Relaxed surfaces of BaNb4O11 (P6322)

Miller indices refer to the conventional cell with roughly a = 6.4 Å, c = 12.7 Å. A slab's termination, or an adsorbate's site, needn't be the most stable one. Unless it was free, the lattice is the bulk crystal's, which may come from another functional.

A (11-20) slab (8 Ba, 32 Nb and 88 O atoms), relaxed in r2SCAN with the first 44 atoms held:
128
Lattice="10.9732 0 0 0 12.4578 0 0 0 28.5256" pbc="T T F"
O 5.879 4.336 12.053
O 5.094 8.122 12.053
O 3.658 0.41 12.679
Ba 3.658 3.114 12.679
Nb 7.315 3.114 12.679
O 3.658 5.819 12.679
O 7.315 6.639 12.679
Nb 3.658 9.343 12.679
Ba 7.315 9.343 12.679
O 7.315 12.048 12.679
O 5.879 1.893 13.305
O 5.094 10.565 13.305
O 1.32 6.229 13.441
O 9.654 6.229 13.441
Nb 5.487 0 13.613
O 8.575 1.893 13.61
O 2.398 10.565 13.61
Nb 1.934 0 13.796
Nb 9.039 0 13.796
O 0 0 14.203
O 7.492 4.336 14.235
O 3.482 8.122 14.235
O 2.005 1.893 14.29
O 5.487 6.229 14.323
O 8.968 10.565 14.29
Nb 3.552 6.229 14.73
Nb 7.421 6.229 14.73
O 3.089 4.336 14.916
Nb 0 6.229 14.913
O 7.885 8.122 14.916
O 4.167 0 15.085
O 6.806 0 15.085
O 0.393 4.336 15.221
O 10.58 8.122 15.221
O 9.144 0.41 15.847
Nb 1.829 3.114 15.847
Ba 9.144 3.114 15.847
O 9.144 5.819 15.847
O 1.829 6.639 15.847
Ba 1.829 9.343 15.847
Nb 9.144 9.343 15.847
O 1.829 12.048 15.847
O 0.393 1.893 16.472
O 10.58 10.565 16.472
O 7.967 5.124 7.486
O 3.006 7.334 7.486
O 5.487 6.229 7.967
O 2.988 4.249 8.288
O 7.985 8.209 8.288
Nb 3.658 6.031 8.477
Nb 7.315 6.427 8.477
O 0.322 4.491 8.553
O 10.651 7.967 8.553
O 6.899 0.758 8.784
O 4.074 11.699 8.784
Ba 8.951 2.988 8.985
Ba 2.023 9.47 8.985
Nb 0 6.229 9.176
O 9.346 0.452 9.635
Nb 1.882 3.177 9.555
O 9.115 5.878 9.621
O 1.858 6.58 9.621
Nb 9.091 9.281 9.555
O 1.628 12.006 9.635
O 0.432 1.987 9.801
O 10.541 10.471 9.801
O 3.14 1.896 10.055
O 7.833 10.562 10.055
Nb 7.353 0.172 10.342
Nb 3.62 12.286 10.342
O 4.158 6.226 10.366
O 6.815 6.232 10.366
Nb 0 0 10.493
O 5.487 0 10.99
O 1.95 4.271 11.037
O 9.023 8.187 11.037
O 7.537 2.02 11.096
O 3.436 10.438 11.096
O 0 6.229 11.165
Nb 8.943 6.125 11.647
Nb 2.03 6.333 11.647
O 8.668 4.306 11.696
O 2.306 8.152 11.696
Nb 5.487 6.229 11.844
O 1.236 0.297 12.046
O 9.737 12.161 12.046
O 6.722 5.932 16.479
O 4.251 6.526 16.479
Nb 0 0 16.681
O 3.181 1.923 16.829
O 7.792 10.535 16.829
Nb 3.457 0.104 16.878
Nb 7.516 12.353 16.878
O 5.487 0 17.361
O 2.05 4.209 17.429
O 8.923 8.249 17.429
O 7.437 1.958 17.488
O 0 6.229 17.536
O 3.536 10.5 17.488
Nb 5.487 6.229 18.032
O 9.645 0.003 18.16
Nb 1.866 6.057 18.184
Nb 9.107 6.401 18.184
O 1.329 12.455 18.16
O 8.626 4.333 18.471
O 2.347 8.124 18.471
O 5.919 4.242 18.725
O 5.055 8.216 18.725
O 3.628 0.351 18.905
O 3.859 5.777 18.891
O 7.114 6.681 18.891
O 7.345 12.107 18.905
Nb 7.368 3.052 18.97
Nb 3.605 9.406 18.97
Nb 5.487 0 19.35
Ba 3.464 3.241 19.541
Ba 7.509 9.217 19.541
O 1.413 5.471 19.742
O 9.56 6.987 19.742
Nb 9.145 0.198 20.048
O 5.809 1.738 19.972
O 5.164 10.72 19.972
Nb 1.829 12.26 20.048
O 8.474 1.98 20.238
O 2.499 10.478 20.238
O 0 0 20.558
O 2.481 1.105 21.039
O 8.492 11.353 21.039

A (11-20) slab (8 Ba, 32 Nb and 88 O atoms), relaxed in r2SCAN with the first 58 atoms held:
128
Lattice="10.9732 0 0 0 12.4578 0 0 0 30.1148" pbc="T T F"
Nb 1.934 6.229 12.357
Nb 9.039 6.229 12.357
O 8.575 4.336 12.543
Nb 5.487 6.229 12.54
O 2.398 8.122 12.543
O 1.32 0 12.712
O 9.654 0 12.712
O 5.879 4.336 12.848
O 5.094 8.122 12.848
O 3.658 0.41 13.474
Ba 3.658 3.114 13.474
Nb 7.315 3.114 13.474
O 3.658 5.819 13.474
O 7.315 6.639 13.474
Nb 3.658 9.343 13.474
Ba 7.315 9.343 13.474
O 7.315 12.048 13.474
O 5.879 1.893 14.099
O 5.094 10.565 14.099
O 1.32 6.229 14.235
O 9.654 6.229 14.235
Nb 5.487 0 14.408
O 8.575 1.893 14.404
O 2.398 10.565 14.404
Nb 1.934 0 14.59
Nb 9.039 0 14.59
O 0 0 14.997
O 7.492 4.336 15.03
O 3.482 8.122 15.03
O 2.005 1.893 15.085
O 5.487 6.229 15.118
O 8.968 10.565 15.085
Nb 3.552 6.229 15.524
Nb 7.421 6.229 15.524
O 3.089 4.336 15.71
Nb 0 6.229 15.707
O 7.885 8.122 15.71
O 4.167 0 15.879
O 6.806 0 15.879
O 0.393 4.336 16.016
O 10.58 8.122 16.016
O 9.144 0.41 16.641
Nb 1.829 3.114 16.641
Ba 9.144 3.114 16.641
O 9.144 5.819 16.641
O 1.829 6.639 16.641
Ba 1.829 9.343 16.641
Nb 9.144 9.343 16.641
O 1.829 12.048 16.641
O 0.393 1.893 17.267
O 10.58 10.565 17.267
O 4.167 6.229 17.403
O 6.806 6.229 17.403
Nb 0 0 17.575
O 3.089 1.893 17.572
O 7.885 10.565 17.572
Nb 3.552 0 17.758
Nb 7.421 0 17.758
O 1.518 6.229 8.029
O 9.455 6.229 8.029
O 7.463 4.48 8.742
O 3.51 7.978 8.742
O 5.487 6.229 8.793
Nb 0 6.229 9.036
Nb 7.416 6.164 9.214
Nb 3.557 6.294 9.214
O 3.034 4.127 9.258
O 7.939 8.331 9.258
O 0.325 4.271 9.599
O 10.648 8.187 9.599
Ba 9.022 3.094 10.132
Ba 1.952 9.364 10.132
O 8.888 0.44 10.315
Nb 1.822 3.303 10.308
Nb 9.151 9.155 10.308
O 2.085 12.018 10.315
O 9.146 5.861 10.428
O 1.827 6.596 10.428
O 0.407 1.684 10.487
O 10.566 10.774 10.487
O 3.1 1.873 11.106
O 4.163 6.151 11.101
O 6.81 6.307 11.101
O 7.873 10.584 11.106
Nb 0 0 11.232
O 5.487 0 11.205
Nb 3.472 0.017 11.467
Nb 7.502 12.44 11.467
O 7.435 1.924 11.936
O 1.922 4.237 11.912
O 9.051 8.22 11.912
O 3.538 10.534 11.936
O 0 6.229 12.114
O 5.487 0 18.001
O 7.409 1.992 18.203
O 1.949 4.305 18.179
O 9.024 8.153 18.179
O 3.564 10.466 18.203
Nb 2.015 6.246 18.648
Nb 8.958 6.212 18.648
O 0 6.229 18.91
Nb 5.487 6.229 18.883
O 9.65 0.078 19.014
O 8.587 4.356 19.009
O 2.386 8.102 19.009
O 1.323 12.38 19.014
O 5.894 4.545 19.628
O 5.079 7.912 19.628
O 3.66 0.368 19.687
O 7.314 12.09 19.687
Nb 7.309 2.926 19.807
O 3.401 5.789 19.8
O 7.572 6.669 19.8
Nb 3.664 9.532 19.807
Ba 3.535 3.135 19.983
Ba 7.438 9.323 19.983
O 5.811 1.958 20.516
O 5.162 10.5 20.516
Nb 1.93 0.065 20.901
O 8.521 2.102 20.857
O 2.453 10.355 20.857
Nb 9.043 12.393 20.901
Nb 5.487 0 21.078
O 0 0 21.322
O 1.976 1.749 21.373
O 8.997 10.709 21.373
O 3.969 0 22.086
O 7.005 0 22.086

A (10-10) slab (4 Ba, 16 Nb and 44 O atoms), relaxed in r2SCAN with the first 28 atoms held:
64
Lattice="6.3354 0 0 0 12.4578 0 0 0 26.7732" pbc="T T F"
O 4.779 1.893 11.382
O 1.556 4.336 11.382
Nb 4.285 0 11.452
Nb 2.051 6.229 11.452
Nb 0 3.114 11.558
O 0 6.639 11.558
Ba 0 9.343 11.558
O 0 12.048 11.558
O 2.406 0 12.067
O 3.93 6.229 12.067
O 0.626 1.893 12.994
O 5.71 4.336 12.994
Nb 0.934 0 13.387
O 4.691 0 13.387
O 1.644 6.229 13.387
Nb 5.401 6.229 13.387
O 5.71 8.122 13.779
O 0.626 10.565 13.779
O 2.406 0 14.706
O 3.93 6.229 14.706
O 0 0.41 15.215
Ba 0 3.114 15.215
O 0 5.819 15.215
Nb 0 9.343 15.215
Nb 4.285 0 15.321
Nb 2.051 6.229 15.321
O 1.556 8.122 15.392
O 4.779 10.565 15.392
O 4.065 0.62 6.915
O 3.815 10.336 7.866
O 2.203 8.118 8.109
Nb 4.385 12.033 8.244
O 5.837 5.985 8.479
O 6.248 12.39 8.751
Nb 3.005 9.07 9.257
Ba 3.105 3.239 9.362
O 3.18 0.492 9.563
O 3.085 5.772 9.761
O 4.628 8.158 9.812
O 1.725 10.616 9.832
Nb 4.99 6.218 9.952
Nb 1.248 12.432 10.072
O 1.028 1.911 10.301
O 5.318 4.208 10.379
O 4.376 10.903 10.491
O 2.136 8.057 10.88
O 4.199 1.828 15.893
O 1.959 4.674 16.282
O 1.017 10.437 16.394
O 5.308 8.14 16.472
Nb 5.087 6.203 16.701
Nb 1.345 12.447 16.821
O 4.611 4.387 16.942
O 1.707 1.929 16.961
O 3.25 12.001 17.012
O 3.155 6.721 17.21
Ba 3.231 9.468 17.412
Nb 3.33 2.841 17.517
O 0.087 6.161 18.022
O 0.498 12.214 18.294
Nb 1.95 5.804 18.529
O 4.133 1.889 18.665
O 2.521 4.107 18.907
O 2.271 6.849 19.859

A (11-21) slab (8 Ba, 32 Nb and 88 O atoms), relaxed in r2SCAN with the first 51 atoms held:
128
Lattice="10.9732 0 0 5.4866 12.8542 0 0 0 27.8346" pbc="T T F"
O 12.802 10.895 11.666
O 10.973 4.851 11.825
O 8.575 2.871 11.933
O 10.58 9.305 11.907
O 9.144 11.691 11.868
O 5.879 2.795 12.229
Nb 9.039 4.751 12.219
Nb 12.908 4.751 12.219
O 8.968 6.707 12.207
O 7.885 9.229 12.202
Nb 5.487 4.706 12.397
Ba 3.658 1.457 12.534
Nb 7.315 1.457 12.534
Nb 10.973 11.063 12.672
O 5.879 0.119 12.839
Nb 7.421 11.018 12.849
Nb 14.525 11.018 12.849
O 13.371 6.539 12.866
O 14.455 9.062 12.862
O 8.575 0.044 13.135
O 3.658 4.078 13.201
O 5.094 6.464 13.162
O 5.487 10.918 13.243
O 7.315 4.873 13.403
O 7.492 12.73 13.795
O 9.654 4.288 14.04
O 12.293 4.288 14.04
Nb 3.658 7.494 14.069
Ba 7.315 7.494 14.069
O 9.654 10.7 14.098
O 12.293 10.7 14.098
O 7.492 2.258 14.344
O 7.315 10.115 14.736
O 5.487 4.07 14.895
O 14.631 10.91 14.938
O 3.089 2.09 15.003
O 5.094 8.524 14.977
O 11.366 2.015 15.299
Nb 3.552 3.97 15.289
Nb 7.421 3.97 15.289
O 3.482 5.926 15.277
O 13.371 8.449 15.272
Nb 10.973 3.925 15.467
Nb 1.829 0.677 15.604
Ba 9.144 0.677 15.604
Nb 5.487 10.282 15.742
O 7.885 5.759 15.936
O 8.968 8.281 15.932
Nb 9.039 10.237 15.919
Nb 12.908 10.237 15.919
O 5.879 12.192 15.909
O 5.378 8.347 7.217
Ba 7.682 9.35 7.532
O 10.901 5.805 7.8
O 7.786 4.672 7.881
O 12.43 12.759 8.033
O 8.427 11.744 8.114
O 3.041 7.064 8.409
Nb 4.203 8.811 8.505
O 2.952 3.698 8.553
O 5.548 10.556 8.582
O 5.35 5.56 8.719
O 13.652 10.156 8.895
Ba 8.76 2.372 9.023
O 14.8 12.743 9.056
O 0.755 0.859 9.166
O 11.257 3.45 9.241
Nb 3.554 5.424 9.159
Nb 7.245 5.684 9.214
O 7.934 7.419 9.405
Nb 1.86 2.368 9.508
Nb 10.893 5.442 9.474
Nb 12.965 11.956 9.462
Nb 5.431 11.978 9.71
O 8.901 9.833 9.816
Nb 9.093 11.897 9.763
O 3.262 1.002 9.933
O 10.937 11.697 9.923
O 9.062 4.93 10.12
O 10.573 7.321 10.107
O 4.755 8.268 10.079
O 12.75 5.614 10.272
O 7.438 0.756 10.732
Nb 9.175 8.347 10.932
Ba 12.865 8.368 10.882
O 4.032 5.02 11.009
O 6.703 5.028 10.973
O 6.907 11.698 11.009
O 15.256 11.368 11.121
O 1.954 2.973 11.289
O 8.581 12.13 16.278
O 9.28 3.274 16.413
O 10.661 5.621 16.375
O 10.984 10.19 16.37
O 1.829 3.969 16.502
O 6.826 3.397 17.049
O 12.934 11.933 16.962
O 4.172 3.716 17.132
O 15.117 9.919 17.159
O 6.771 9.999 17.176
Nb 9.106 6.596 17.263
O 1.894 1.326 17.568
Ba 13.009 6.457 17.649
O 12.795 9.348 17.767
O 9.142 10.103 17.955
Nb 2.586 3.026 18.181
O 8.708 1.115 18.259
O 10.633 7.533 18.313
Nb 10.92 9.396 18.342
O 8.876 5.16 18.385
Nb 8.867 3.198 18.473
O 7.973 7.624 18.509
Nb 5.669 3.494 18.688
Nb 13.121 12.567 18.735
Nb 7.253 9.317 18.907
Nb 14.606 9.508 19.019
O 5.362 5.112 19.137
O 4.092 2.401 19.25
O 1.882 4.256 19.196
Ba 9.109 12.492 19.238
O 6.086 0.379 19.258
O 10.355 2.967 19.291
O 5.441 9.211 19.477
O 7.311 3.098 19.62
O 13.957 7.994 19.608
O 11.123 10.351 19.792
O 14 11.185 19.753
O 7.861 10.387 20.178

A (21-30) slab (10 Ba, 40 Nb and 110 O atoms), relaxed in r2SCAN with the first 68 atoms held:
160
Lattice="12.4578 0 0 0 16.7619 0 0 0 28.0172" pbc="T T F"
Nb 0 6.762 11.815
O 1.893 10.308 11.822
O 8.122 8.848 12.047
Nb 6.229 12.395 12.055
O 8.122 12.839 12.283
O 6.229 2.637 12.434
O 1.893 3.728 12.396
O 4.336 12.067 12.432
O 6.229 6.896 12.512
Nb 6.229 8.872 12.546
O 4.336 9.362 12.641
O 0.41 14.367 12.626
Ba 3.114 14.367 12.626
O 5.819 14.367 12.626
Nb 9.343 14.367 12.626
Nb 0 3.308 12.666
O 4.336 4.91 12.805
O 6.229 0.045 12.932
O 0 8.335 13.011
O 10.565 3.471 13.138
Nb 6.229 5.073 13.277
Nb 3.114 10.775 13.317
O 6.639 10.775 13.317
Ba 9.343 10.775 13.317
O 12.048 10.775 13.317
O 10.565 15.78 13.302
O 0 1.485 13.431
Nb 0 16.271 13.397
O 8.122 4.653 13.548
O 0 5.744 13.51
O 10.565 13.075 13.512
O 1.893 12.304 13.66
Nb 0 12.748 13.889
O 1.893 16.295 13.896
Nb 6.229 1.619 14.128
O 8.122 14.835 14.121
O 8.122 2.063 14.357
O 4.336 1.292 14.505
O 6.229 8.623 14.507
O 1.893 9.714 14.47
O 6.229 12.882 14.586
Nb 6.229 14.859 14.62
O 0.41 3.592 14.7
Ba 3.114 3.592 14.7
O 5.819 3.592 14.7
Nb 9.343 3.592 14.7
Nb 0 9.294 14.74
O 4.336 15.349 14.715
O 4.336 10.897 14.879
O 6.229 6.032 15.006
O 0 14.322 15.085
O 10.565 9.457 15.212
Nb 3.114 0 15.391
O 6.639 0 15.391
Ba 9.343 0 15.391
O 12.048 0 15.391
O 10.565 5.005 15.376
Nb 6.229 11.059 15.351
Nb 0 5.495 15.471
O 0 7.472 15.505
O 10.565 2.3 15.586
O 8.122 10.639 15.621
O 0 11.73 15.584
O 1.893 1.528 15.734
Nb 0 1.972 15.963
O 1.893 5.519 15.97
O 8.122 4.059 16.195
Nb 6.229 7.606 16.202
O 7.658 13.823 7.532
O 4.319 14.322 8.122
O 6.225 7.518 8.356
O 6.33 11.588 8.373
Nb 6.195 13.494 8.457
O 4.538 9.681 8.638
O 11.329 0.565 8.887
O 12.03 14.36 8.916
Ba 9.395 15.392 8.926
O 1.995 0.01 8.982
O 6.176 4.566 9.011
O 8.347 9.286 9.223
Nb 6.202 9.753 9.194
Nb 3.138 15.261 9.266
O 6.656 15.356 9.316
Nb 6.209 6.327 9.701
Nb 0.322 0.721 9.868
O 7.974 2.754 9.997
O 8.151 6.741 10.17
O 1.99 14.14 10.17
O 4.281 6.092 10.291
Ba 3.107 8.441 10.34
O 6.105 0.973 10.439
Nb 6.305 3.05 10.449
O 4.033 3.384 10.436
O 6.129 13.183 10.374
O 0.42 8.493 10.519
O 5.818 8.333 10.627
Nb 9.147 8.346 10.562
Nb 12.351 13.837 10.561
O 4.254 15.71 10.63
O 12.407 11.946 10.757
O 0.146 2.251 10.882
O 6.3 10.677 10.939
Ba 9.458 4.624 11.031
O 10.692 7.084 11.048
O 10.51 14.15 11.037
O 10.554 9.752 11.109
Nb 6.339 16.025 11.066
O 1.769 6.256 11.248
Nb 3.25 4.776 11.282
O 12.029 4.792 11.333
O 0.089 16.31 11.297
O 6.681 4.789 11.353
Nb 12.436 10.035 11.454
O 8.234 15.56 11.456
Nb 6.208 4.333 16.563
O 2.005 15.57 16.561
O 0.452 9.578 16.665
O 5.8 9.575 16.685
Nb 9.479 9.592 16.735
O 6.318 14.82 16.72
O 7.998 8.111 16.769
O 4.326 4.615 16.908
O 4.281 0.218 16.98
O 4.463 7.284 16.969
Ba 3.229 9.743 16.986
Nb 0.11 15.104 16.951
O 0.071 3.69 17.078
O 6.375 12.116 17.135
O 6.178 2.421 17.26
O 12.047 6.035 17.391
O 10.483 15.419 17.387
Nb 6.122 0.53 17.456
O 6.649 5.874 17.498
Nb 2.918 6.021 17.455
O 12.358 1.184 17.643
O 10.262 10.984 17.581
Nb 0.076 11.317 17.568
O 12.334 13.394 17.578
Ba 9.336 5.926 17.677
O 10.51 8.275 17.726
O 8.218 0.228 17.848
O 1.922 7.626 17.848
O 1.745 11.614 18.02
Nb 6.551 13.646 18.149
Nb 12.438 8.041 18.316
O 0.427 15.774 18.701
Nb 12.431 4.615 18.823
O 2.119 5.081 18.795
Nb 9.367 15.868 18.752
O 12.405 9.802 19.006
O 8.224 14.357 19.035
O 5.801 0.007 19.101
O 5.1 13.803 19.13
Ba 3.166 15.737 19.092
O 10.767 4.686 19.379
Nb 12.424 0.873 19.56
O 0.101 2.779 19.644
O 12.454 6.849 19.662
O 10.548 0.045 19.895
O 1.429 0.544 20.485
